Relaxed crystal structures

LiVTe2 (P-3m1), relaxed in r2SCAN:
{"group": "P-3m1", "cell": {"a": 4.022, "c": 6.678}, "sites": [["Li", "1a", 0, 0, 0], ["V", "1b", 0, 0, 0.5], ["Te", "2d", "1/3", "2/3", 0.2684]]}
